Relaxed surfaces of Sr2Sc2O5 (C2/m)

Miller indices refer to the conventional cell with roughly a = 11.7 Å, b = 4.2 Å, c = 6.1 Å, beta = 112.9°. A slab's termination, or an adsorbate's site, needn't be the most stable one. Unless it was free, the lattice is the bulk crystal's, which may come from another functional.

A (100) slab (30 O, 12 Sc and 12 Sr atoms), relaxed in r2SCAN+rVV10:
54
Lattice="6.0983 0 0 0 8.2976 0 0 0 30.8519" pbc="T T F"
O 0.395 8.294 8.147
Sr 1.681 1.872 8.911
Sr 1.676 6.423 8.932
O 2.822 4.154 9.301
O 3.069 8.293 9.349
Sc 5.032 0.003 9.377
O 5.275 2.198 9.638
Sc 4.722 4.148 9.576
O 5.29 6.097 9.648
O 1.415 2.048 11.407
O 5.275 0.002 11.503
O 1.413 6.245 11.474
O 5.116 4.146 11.571
Sr 2.663 0.007 11.746
Sc 5.597 2.06 11.731
Sc 5.583 6.236 11.734
Sr 2.495 4.138 11.788
O 3.792 2.043 13.018
O 3.804 6.256 13.014
Sr 4.982 0.002 14.138
O 0.21 2.094 14.088
Sr 4.949 4.147 14.13
O 0.192 6.205 14.141
Sc 2.171 6.238 14.239
Sc 2.182 2.06 14.263
O 2.41 0 14.54
O 2.43 4.149 14.513
O 2.449 2.074 16.339
O 2.469 6.223 16.312
Sc 2.697 4.164 16.589
Sc 2.709 8.283 16.613
O 4.687 0.018 16.711
Sr 6.029 2.076 16.722
Sr 5.996 6.221 16.714
O 4.67 4.13 16.764
O 1.088 4.181 17.834
O 1.076 8.265 17.838
Sr 2.384 2.085 19.064
Sc 5.381 4.163 19.121
Sr 2.217 6.216 19.106
Sc 5.394 8.285 19.118
O 5.862 2.078 19.281
O 5.703 6.221 19.349
O 3.465 4.175 19.445
O 3.466 8.275 19.378
O 5.688 0.126 21.204
O 5.703 4.025 21.214
Sc 0.158 2.075 21.276
O 1.811 6.228 21.503
Sc 5.946 6.221 21.475
O 2.057 2.069 21.55
Sr 3.199 4.352 21.941
Sr 3.204 8.097 21.92
O 4.484 6.227 22.705

A (100) slab (15 O, 6 Sc and 6 Sr atoms), relaxed in r2SCAN+rVV10:
27
Lattice="4.1488 0 0 0 6.0983 0 0 0 28.9949" pbc="T T F"
O 0 4.837 7.431
Sc 2.074 5.164 7.867
Sr 0 2.369 8.134
O 2.074 0.937 8.461
O 2.074 3.657 9.134
Sr 0 4.828 10.54
Sc 2.074 1.711 10.565
O 0 2.153 10.69
O 2.074 5.95 11.08
O 2.074 2.198 12.629
Sc 0 2.477 12.821
O 0 4.402 12.958
Sr 2.074 5.78 13.448
O 0 1.22 14.497
Sr 2.074 2.759 15.547
O 0 4.137 16.037
Sc 0 6.062 16.174
O 2.074 0.242 16.366
O 2.074 2.589 17.914
O 0 0.287 18.305
Sc 2.074 0.73 18.43
Sr 0 3.711 18.455
O 2.074 4.882 19.861
O 2.074 1.504 20.534
Sr 0 0.071 20.861
Sc 2.074 3.375 21.128
O 0 3.702 21.564

A (001) slab (15 O, 6 Sc and 6 Sr atoms), relaxed in r2SCAN+rVV10 with the first 11 atoms held:
27
Lattice="4.1488 0 0 2.0744 5.6989 0 0 0 30.9971" pbc="T T F"
Sc 4.149 4.576 12.274
Sr 2.074 2.119 13.212
O 4.149 5.458 14.013
O 4.149 2.372 14.515
Sr 4.149 0.012 15.316
Sc 4.149 3.254 16.254
O 2.074 3.201 16.604
O 4.149 5.22 17.02
O 4.149 1.54 17.435
Sc 2.074 1.487 17.785
Sr 2.074 4.729 18.723
Sr 4.149 5.475 7.971
O 4.149 3.291 8.425
O 2.074 5.645 9.02
Sr 2.074 3.178 9.683
Sc 4.149 0.687 10.826
O 2.074 0.589 11.08
O 4.149 2.607 11.544
O 2.074 4.633 11.935
O 2.074 2.409 19.47
O 4.149 4.949 20.137
Sr 4.149 2.517 20.774
Sc 2.074 0.062 21.923
O 2.074 5.499 22.106
O 2.074 2.119 22.303
Sc 2.074 3.833 23.187
O 4.149 4.139 23.285

A (100) slab (40 O, 16 Sc and 16 Sr atoms), relaxed in r2SCAN+rVV10 with the first 22 atoms held:
72
Lattice="6.0983 0 0 0 8.2976 0 0 0 36.0025" pbc="T T F"
O 2.42 0 14.497
O 2.42 4.149 14.497
O 2.46 2.074 16.354
O 2.46 6.223 16.354
O 4.703 0 16.499
O 4.703 4.149 16.499
Sc 2.754 0 16.552
Sc 2.754 4.149 16.552
Sr 5.989 2.074 16.829
Sr 5.989 6.223 16.829
O 1.22 0 18.001
O 1.22 4.149 18.001
Sr 2.55 2.074 19.174
Sr 2.55 6.223 19.174
O 3.836 0 19.503
Sc 5.785 0 19.451
O 3.836 4.149 19.503
Sc 5.785 4.149 19.451
O 6.079 2.074 19.648
O 6.079 6.223 19.648
O 0.021 0 21.505
O 0.021 4.149 21.505
O 0.104 0 7.925
Sr 1.375 1.868 8.761
Sr 1.375 6.431 8.761
Sc 4.706 0.001 9.118
O 2.479 4.15 9.136
O 2.737 0.001 9.23
Sc 4.378 4.149 9.312
O 4.957 2.198 9.363
O 4.957 6.1 9.363
O 4.984 0 11.211
O 1.084 2.067 11.294
O 4.786 4.149 11.286
O 1.085 6.231 11.296
Sc 5.244 2.064 11.412
Sc 5.244 6.234 11.412
Sr 2.39 0 11.664
Sr 2.248 4.149 11.706
O 3.665 2.042 12.862
O 3.667 6.256 12.864
Sr 4.992 0 14.02
Sr 4.961 4.149 14.021
O 0.183 2.086 14.314
Sc 2.137 2.066 14.296
O 0.183 6.212 14.317
Sc 2.137 6.231 14.296
Sc 0.304 2.082 21.706
O 2.258 2.063 21.688
Sc 0.304 6.215 21.706
O 2.258 6.235 21.686
Sr 3.578 0 21.982
Sr 3.546 4.149 21.982
O 4.873 2.106 23.14
O 4.872 6.191 23.139
Sr 0.193 0 24.297
Sr 0.05 4.148 24.339
Sc 3.295 2.085 24.591
Sc 3.295 6.212 24.591
O 3.753 0 24.717
O 1.356 2.081 24.708
O 1.356 6.215 24.706
O 3.555 4.149 24.791
O 3.582 1.95 26.64
O 3.582 6.346 26.64
Sc 4.161 -0.001 26.69
O 5.801 4.148 26.773
O 6.06 -0.001 26.867
Sc 3.833 4.148 26.885
Sr 1.066 2.281 27.241
Sr 1.065 6.016 27.241
O 2.336 4.149 28.078
